Relaxed surfaces of Cs2GeCl4 (C2/m)

Miller indices refer to the conventional cell with roughly a = 16.3 Å, b = 7.0 Å, c = 9.3 Å, beta = 117.5°. A slab's termination, or an adsorbate's site, needn't be the most stable one. Unless it was free, the lattice is the bulk crystal's, which may come from another functional.

A (20-1) slab (16 Cl, 8 Cs and 4 Ge atoms), relaxed in r2SCAN+rVV10:
28
Lattice="6.9723 0 0 3.4862 9.0696 0 0 0 29.101" pbc="T T F"
Cl 6.972 4.772 8.159
Ge 6.972 7.235 8.388
Cl 3.486 1.117 8.826
Cs 3.486 4.434 8.762
Cs 6.972 1.273 9.441
Cl 5.243 7.218 9.946
Cl 8.702 7.218 9.946
Cl 1.718 3.442 11.732
Cl 5.254 3.442 11.732
Cs 3.486 0.322 12.201
Cl 6.972 0.494 12.82
Cs 3.486 6.22 12.903
Ge 6.972 3.447 13.283
Cl 6.972 5.895 13.488
Cl 3.486 1.06 15.613
Ge 3.486 3.508 15.818
Cs 6.972 0.735 16.198
Cl 3.486 6.461 16.281
Cs 6.972 6.633 16.901
Cl 1.768 3.513 17.369
Cl 5.204 3.513 17.369
Cl 5.243 8.807 19.155
Cl 8.702 8.807 19.155
Cs 3.486 5.683 19.66
Cs 6.972 2.522 20.339
Cl 6.972 5.838 20.275
Ge 6.972 8.79 20.713
Cl 3.486 2.184 20.942

A (20-1) slab (16 Cl, 8 Cs and 4 Ge atoms), relaxed in r2SCAN+rVV10:
28
Lattice="6.9723 0 0 3.4862 9.0696 0 0 0 29.3971" pbc="T T F"
Cl 1.779 1.875 8.116
Cl 5.193 1.875 8.116
Cs 3.486 7.982 8.715
Cs 6.972 4.589 9.321
Cl 6.972 7.972 9.289
Ge 3.486 1.831 9.633
Cl 3.486 4.406 9.816
Cl 3.486 8.517 12.076
Ge 6.972 1.926 12.265
Cs 6.972 8.206 12.65
Cl 6.972 4.838 12.69
Cs 3.486 4.999 13.273
Cl 1.715 1.914 13.812
Cl 5.258 1.914 13.812
Cl 5.201 7.155 15.585
Cl 8.744 7.155 15.585
Cs 6.972 4.071 16.124
Cs 3.486 0.864 16.747
Cl 3.486 4.231 16.707
Ge 3.486 7.143 17.132
Cl 6.972 0.553 17.321
Cl 6.972 4.664 19.581
Ge 6.972 7.239 19.764
Cl 3.486 1.098 20.108
Cs 3.486 4.48 20.076
Cs 6.972 1.087 20.682
Cl 5.266 7.194 21.281
Cl 8.679 7.194 21.281

A (100) slab (16 Cl, 8 Cs and 4 Ge atoms), relaxed in r2SCAN+rVV10:
28
Lattice="6.9723 0 0 0 9.1489 0 0 0 30.1516" pbc="T T F"
Cs 0 7.432 8.293
Cl 3.486 7.717 8.784
Cl 1.78 4.878 9.762
Cl 5.192 4.878 9.762
Cl 0 1.114 9.977
Cs 3.486 1.748 10.241
Ge 3.486 6.114 10.702
Ge 0 8.271 12.086
Cs 0 3.476 12.572
Cl 3.486 4.08 12.802
Cl 1.716 0.362 13.013
Cl 5.256 0.362 13.013
Cl 0 6.653 13.99
Cs 3.486 6.962 14.588
Cs 3.486 2.187 15.564
Cl 0 2.496 16.161
Cl 1.716 8.787 17.139
Cl 5.256 8.787 17.139
Cl 3.486 5.069 17.349
Cs 0 5.673 17.58
Ge 0 0.878 18.065
Ge 3.486 3.035 19.45
Cs 3.486 7.4 19.91
Cl 0 8.035 20.175
Cl 1.78 4.271 20.39
Cl 5.192 4.271 20.39
Cl 3.486 1.432 21.368
Cs 0 1.717 21.858

A (201) slab (24 Cl, 12 Cs and 6 Ge atoms), relaxed in r2SCAN+rVV10:
42
Lattice="6.9723 0 0 -3.4862 14.9427 0 0 0 29.7034" pbc="T T F"
Ge 3.486 12.836 8.307
Cl -1.789 14.357 8.36
Cl 1.789 14.357 8.36
Cs 3.486 2.2 9.589
Cl 3.486 5.633 9.812
Cs 0 6.171 9.835
Cl 0 2.796 10.173
Cl 3.486 12.338 10.657
Cl 0 9.401 10.786
Cs 0 12.806 10.904
Cs 3.486 8.855 11.144
Cl 1.727 0.77 12.323
Cl 5.245 0.77 12.323
Ge 0 2.298 12.53
Ge 3.486 4.759 12.645
Cl 1.768 6.291 12.903
Cl 5.204 6.291 12.903
Cs 0 9.157 14.158
Cl 0 12.522 14.228
Cs 3.486 13.194 14.24
Cl 3.486 9.739 14.635
Cl 3.486 4.224 15.069
Cs 3.486 0.769 15.464
Cl 0 1.441 15.475
Cs 0 4.806 15.546
Cl -1.768 7.672 16.801
Cl 1.768 7.672 16.801
Ge 3.486 9.204 17.058
Ge 0 11.665 17.174
Cl -1.727 13.193 17.38
Cl 1.727 13.193 17.38
Cs 3.486 5.108 18.559
Cs 0 1.157 18.799
Cl 0 4.562 18.917
Cl 3.486 1.626 19.046
Cl 0 11.167 19.531
Cs 0 7.792 19.869
Cl 3.486 8.33 19.891
Cs 3.486 11.763 20.114
Cl -1.697 14.549 21.344
Cl 1.697 14.549 21.344
Ge 3.486 1.128 21.397

A (40-1) slab (24 Cl, 12 Cs and 6 Ge atoms), relaxed in r2SCAN+rVV10:
42
Lattice="6.9723 0 0 3.4862 16.2128 0 0 0 30.8168" pbc="T T F"
Ge 6.972 0.242 8.209
Cl 3.486 14.326 9.23
Cl 1.695 1.16 9.462
Cl 5.277 1.16 9.462
Cs 6.972 14.415 9.909
Cs 6.972 4.126 10.691
Cl 3.486 4.628 11.045
Cl 6.973 11.494 11.448
Cs 3.486 11.876 11.981
Ge 6.973 8.759 12.385
Cs 3.486 1.724 12.598
Cl 5.205 14.897 12.934
Cl 8.74 14.897 12.933
Cl 6.972 1.678 13.328
Cl 6.973 6.4 13.296
Cl 5.257 9.416 13.803
Cl 8.688 9.416 13.803
Cs 3.487 6.405 13.861
Ge 3.486 15.608 14.316
Cs 6.973 12.364 14.84
Cl 3.486 12.85 15.284
Cl 3.487 3.452 15.533
Cs 6.972 3.938 15.977
Ge 3.486 0.694 16.501
Cl 1.716 6.886 17.014
Cl 5.256 6.886 17.014
Cs 3.486 9.897 16.956
Cl 6.972 9.902 17.52
Cl 6.973 14.624 17.489
Cl 1.767 1.405 17.883
Cl 5.204 1.405 17.884
Cs 3.486 14.578 18.219
Ge 6.972 7.543 18.432
Cs 3.486 4.426 18.836
Cl 6.972 4.808 19.369
Cl 3.486 11.674 19.772
Cs 6.973 12.176 20.126
Cs 6.972 1.886 20.907
Cl 5.278 15.142 21.355
Cl 8.667 15.142 21.355
Cl 3.486 1.976 21.587
Ge 6.972 16.06 22.608

A (11-1) slab (16 Cl, 8 Cs and 4 Ge atoms), relaxed in r2SCAN+rVV10:
28
Lattice="9.0123 0 0 2.4032 9.4147 0 0 0 25.8382" pbc="T T F"
Cs 9.607 3.719 8.375
Cl 7.192 1.12 8.563
Cl 2.376 0.751 8.726
Cl 10.57 7.183 8.665
Cs 5.019 6.766 8.879
Ge 8.721 8.476 9.253
Cl 3.621 3.914 9.871
Cl 7.731 5.615 10.482
Ge 2.89 1.251 10.911
Cl 0.887 2.297 11.459
Cl 9.283 8.787 11.495
Cs 6.335 2.815 11.59
Cl 4.449 8.471 11.76
Cs 1.788 5.709 12.176
Cs 6.93 6.976 13.662
Cl 4.27 4.214 14.078
Cs 8.992 0.455 14.248
Cl 8.447 3.898 14.344
Cl 5.428 0.973 14.379
Ge 3.425 2.019 14.927
Cl 10 7.07 15.356
Cl 5.097 8.771 15.968
Ge 9.009 4.209 16.585
Cs 3.699 5.919 16.959
Cl 3.939 2.519 17.112
Cl 7.16 5.502 17.174
Cl 8.135 2.15 17.275
Cs 8.124 8.966 17.464

A (001) slab (16 Cl, 8 Cs and 4 Ge atoms), relaxed in r2SCAN+rVV10:
28
Lattice="6.9723 0 0 -3.4862 8.3107 0 0 0 31.4134" pbc="T T F"
Ge 0 7.498 8.638
Cl -1.7 6.012 8.923
Cl 1.7 6.012 8.923
Cs 3.486 2.98 9.123
Cl 0 2.189 9.594
Cl 0 8.206 10.928
Cs 3.486 7.759 11.444
Cs 0 4.676 11.826
Cl 3.486 4.286 12.233
Cs 3.486 1.454 14.028
Cl 0 2.067 14.111
Cl -1.754 6.634 14.357
Cl 1.754 6.634 14.357
Ge 3.486 5.266 15.062
Ge 0 3.044 16.352
Cl 1.732 1.677 17.056
Cl 5.24 1.677 17.056
Cl 3.486 6.243 17.302
Cs 0 6.857 17.385
Cl 0 4.025 19.18
Cs 3.486 3.634 19.587
Cs 0 0.552 19.969
Cl 3.486 0.104 20.485
Cl 3.486 6.122 21.82
Cs 0 5.33 22.29
Cl 1.786 2.299 22.49
Cl 5.186 2.299 22.49
Ge 3.486 0.813 22.775

A (310) slab (24 Cl, 12 Cs and 6 Ge atoms), relaxed in r2SCAN+rVV10:
42
Lattice="9.1489 0 0 3.8536 12.7905 0 0 0 28.0874" pbc="T T F"
Cl 8.665 5.765 8.543
Cl 8.099 11.55 8.67
Cl 1.358 0.66 8.97
Cl 3.502 6.977 9.201
Cs 5.921 4.515 9.57
Ge 4.937 8.738 9.618
Cs 9.478 8.532 10.034
Cs 7.305 0.018 10.175
Cs 1.584 3.963 10.296
Ge 6.782 12.383 10.36
Cl 4.188 1.561 10.661
Cl 3.498 9.777 11.14
Cl 6.236 7.667 11.25
Cl 7.88 2.975 11.843
Cl 8.996 11.192 12.287
Cl 4.202 4.463 12.712
Cl 10.551 6.442 12.905
Cl 12.599 12.607 13.405
Ge 0.894 1.727 13.649
Cs 5.997 10.292 13.619
Cs 5.626 1.459 13.996
Cs 7.376 5.631 14.091
Ge 2.96 5.362 14.438
Cs 10.859 9.588 14.469
Cl 4.257 7.273 14.683
Cl 2.451 0.648 15.183
Cl 8.8 2.626 15.375
Cl 7.86 8.687 15.801
Cl 5.123 4.115 16.245
Cl 10.62 12.213 16.837
Cl 4.209 10.103 16.947
Cl 8.814 5.528 17.426
Ge 10.074 7.497 17.727
Cs 2.27 3.126 17.792
Cs 5.698 7.071 17.913
Cs 7.378 11.348 18.053
Cs 7.082 2.575 18.518
Ge 11.919 11.142 18.47
Cl 0.352 0.112 18.886
Cl 2.496 6.429 19.117
Cl 8.757 8.33 19.417
Cl 4.338 1.325 19.545

A (10-1) slab (24 Cl, 12 Cs and 6 Ge atoms), relaxed in r2SCAN+rVV10 with the first 24 atoms held:
42
Lattice="6.9723 0 0 0 14.7969 0 0 0 32.4017" pbc="T T F"
Cs 0 2.814 12.598
Ge 3.486 10.725 12.743
Cl 3.486 2.639 13.231
Cl 1.768 5.735 13.763
Cl 5.204 5.735 13.763
Cl 1.768 9.953 14.086
Cl 5.204 9.953 14.086
Cl 3.486 13.05 14.618
Ge 3.486 4.964 15.106
Cs 0 12.875 15.251
Cl 0 1.738 15.908
Cs 0 7.581 16.132
Cs 3.486 1.155 16.27
Cl 3.486 6.998 16.493
Cs 3.486 10.658 17.15
Ge 0 3.772 17.295
Cl 0 10.483 17.784
Cl 1.718 13.579 18.316
Cl 5.254 13.579 18.316
Cl 1.718 3.001 18.639
Cl 5.254 3.001 18.639
Cl 0 6.097 19.17
Ge 0 12.808 19.659
Cs 3.486 5.922 19.804
Ge 0 3.444 8.392
Cl 1.707 2.373 9.468
Cl 5.265 2.373 9.468
Cl 0 5.325 9.895
Cs 3.486 5.084 10.803
Cl 3.486 8.669 11.315
Cs 3.486 14.527 11.543
Cs 0 8.229 11.737
Cl 0 14.265 12.148
Cl 3.486 9.267 20.254
Cs 3.486 0.507 20.665
Cs 0 9.005 20.859
Cl 0 0.067 21.087
Cs 0 3.651 21.598
Cl 3.486 3.41 22.506
Cl 1.779 6.363 22.933
Cl 5.194 6.363 22.933
Ge 3.486 5.291 24.01

A (111) slab (24 Cl, 12 Cs and 6 Ge atoms), relaxed in r2SCAN+rVV10:
42
Lattice="9.0123 0 0 -1.215 11.4385 0 0 0 30.4778" pbc="T T F"
Cl 6.862 0.991 7.99
Cs -0.228 3.558 9.193
Cs 3.423 7.356 9.49
Cl 6.167 5.51 9.786
Ge 5.701 0.448 9.867
Cl 0.931 9.694 10.033
Cl 5.604 9.896 10.303
Cl 2.19 1.638 10.858
Cl 6.991 1.716 11.42
Cl 1.426 5.434 11.498
Ge 1.668 11.068 11.8
Cs 7.801 7.561 11.909
Cs 4.486 3.993 12.287
Cl 4.25 7.475 12.866
Cl -0.263 10.752 13.076
Cs 0.588 2.785 13.842
Cs 5.119 10.675 13.769
Ge 2.242 7.352 14.034
Cl 3.704 1.341 14.317
Cl 7.151 5.151 14.605
Cl 2.716 5.35 15.084
Cl 7.484 8.455 15.394
Cl 3.049 8.653 15.873
Cl 7.711 1.024 16.161
Ge 7.959 6.452 16.443
Cs 0.601 11.019 16.636
Cs 5.082 3.129 16.709
Cl 1.452 3.052 17.402
Cl 5.951 6.329 17.611
Cs 5.715 9.811 18.191
Cs 2.4 6.244 18.569
Ge 8.532 2.736 18.677
Cl -0.238 8.371 18.98
Cl 4.424 0.65 19.058
Cl 0.213 0.728 19.619
Cl 4.596 3.908 20.175
Cl 0.257 4.11 20.444
Ge 5.714 1.917 20.61
Cl 4.033 8.294 20.692
Cs 6.777 6.449 20.988
Cs 1.417 10.246 21.285
Cl 4.553 1.375 22.488

A (31-1) slab (24 Cl, 12 Cs and 6 Ge atoms), relaxed in r2SCAN+rVV10:
42
Lattice="9.7166 0 0 2.4844 11.2314 0 0 0 29.5912" pbc="T T F"
Ge 8.331 1.134 8.078
Cl 11.017 10.093 8.208
Cl 0.691 1.689 8.905
Cl 9.415 6.471 9.182
Cs 2.82 7.272 9.546
Cl 7.179 1.341 10.162
Cs 3.746 2.003 10.559
Cl 5.018 9.829 10.567
Cs 8.547 9.228 10.651
Cs 9.232 4.032 11.278
Cl 2.69 4.908 12.06
Cl 2.058 9.265 12.318
Cl 6.048 3.807 12.637
Ge 5.467 6.058 12.561
Cl 1.237 1.009 12.722
Ge 4.369 10.013 12.785
Cl 7.713 6.824 13.078
Cl 7.034 11.192 13.212
Cs 7.694 0.84 13.835
Cs 10.999 6.854 14.686
Cl 9.655 3.566 14.825
Cl 4.775 6.198 14.766
Cs 3.431 2.91 14.906
Cs 6.736 8.924 15.756
Cl 9.88 9.803 16.379
Cl 6.717 2.939 16.513
Ge 2.829 10.981 16.806
Cl 3.477 8.754 16.87
Ge 8.963 3.705 17.03
Cl 8.382 5.957 16.954
Cl 2.655 0.499 17.273
Cl 2.023 4.856 17.531
Cs 5.198 5.732 18.313
Cs 5.883 0.536 18.94
Cs 10.684 7.76 19.033
Cl 11.896 11.166 19.024
Cl 7.251 8.423 19.429
Cs 1.893 2.492 20.045
Cl 5.015 3.292 20.409
Cl 4.023 8.075 20.686
Cl 5.898 10.902 21.384
Ge 6.099 8.629 21.513

A (101) slab (32 Cl, 16 Cs and 8 Ge atoms), relaxed in r2SCAN+rVV10 with the first 28 atoms held:
56
Lattice="6.9723 0 0 0 22.383 0 0 0 26.8085" pbc="T T F"
Cl 3.486 12.054 11.2
Cs 0 5.901 11.55
Cs 0 12.687 11.463
Cl 1.718 21.288 11.594
Cl 5.254 21.288 11.594
Ge 0 19.747 11.748
Cl 3.486 5.284 11.776
Cl 0 9.352 12.023
Ge 3.486 17.273 12.051
Cs 3.486 8.735 12.249
Cl 1.768 15.731 12.204
Cl 5.204 15.731 12.204
Cs 3.486 1.949 12.335
Cl 0 2.582 12.599
Cl 0 19.801 14.209
Cs 3.486 20.434 14.473
Cl 1.768 6.652 14.604
Cl 5.204 6.652 14.604
Cs 3.486 13.648 14.559
Ge 3.486 5.11 14.758
Cl 0 13.031 14.785
Cl 3.486 17.099 15.033
Ge 0 2.636 15.061
Cl 1.718 1.095 15.214
Cl 5.254 1.095 15.214
Cs 0 9.696 15.345
Cs 0 16.482 15.259
Cl 3.486 10.329 15.609
Cs 3.486 4.755 8.399
Cl 0 4.373 8.604
Cl 1.772 13.543 8.593
Cl 5.2 13.543 8.593
Cl 0 19.94 8.708
Cs 3.486 20.498 8.654
Ge 3.486 12.052 8.777
Cl 3.486 1.435 8.984
Cs 0 16.62 9.206
Cs 0 1.116 9.314
Cl 1.708 8.112 9.262
Cl 5.264 8.112 9.262
Ge 0 9.556 9.541
Cl 3.486 17.196 9.636
Cl 3.486 5.187 17.173
Ge 0 12.827 17.267
Cl 1.708 14.271 17.546
Cl 5.264 14.271 17.546
Cs 0 21.267 17.494
Cs 0 5.763 17.603
Cl 3.486 20.948 17.825
Ge 3.486 10.331 18.031
Cl 0 2.443 18.1
Cs 3.486 1.885 18.155
Cl 1.772 8.84 18.216
Cl 5.2 8.84 18.216
Cl 0 18.01 18.204
Cs 3.486 17.628 18.41

A (010) slab (24 Cl, 12 Cs and 6 Ge atoms), relaxed in r2SCAN+rVV10:
42
Lattice="9.1489 0 0 -1.4417 14.7265 0 0 0 26.788" pbc="T T F"
Cl -0.149 1.944 8.203
Cl 7.856 12.783 8.203
Cs 5.937 2.378 9.897
Ge 1.029 2.901 9.853
Ge 6.678 11.826 9.853
Cs 1.77 12.348 9.897
Cl 2.686 1.156 10.029
Cl 7.859 5.181 9.966
Cs 1.586 6.772 10.036
Cs 6.121 7.954 10.036
Cl -0.151 9.545 9.966
Cl 5.022 13.57 10.029
Cl 8.898 2.076 11.637
Cl 4.288 5.244 11.627
Cl 3.419 9.482 11.627
Cl -1.191 12.65 11.637
Cs 2.184 0.437 13.394
Cl 5.07 2.307 13.394
Ge 3.08 4.303 13.394
Cs 7.418 4.864 13.394
Cl 1.444 6.243 13.394
Cl 6.264 8.483 13.394
Cs 0.289 9.863 13.394
Ge 4.627 10.423 13.394
Cl 2.637 12.42 13.394
Cs 5.523 14.289 13.394
Cl 8.898 2.076 15.151
Cl 4.288 5.244 15.161
Cl 3.419 9.482 15.161
Cl -1.191 12.65 15.151
Cl 2.686 1.156 16.759
Cl 7.859 5.181 16.822
Cs 1.586 6.772 16.753
Cs 6.121 7.954 16.753
Cl -0.151 9.545 16.822
Cl 5.022 13.57 16.759
Cs 5.937 2.378 16.891
Ge 1.029 2.901 16.935
Ge 6.678 11.826 16.935
Cs 1.77 12.348 16.891
Cl -0.149 1.944 18.585
Cl 7.856 12.783 18.585
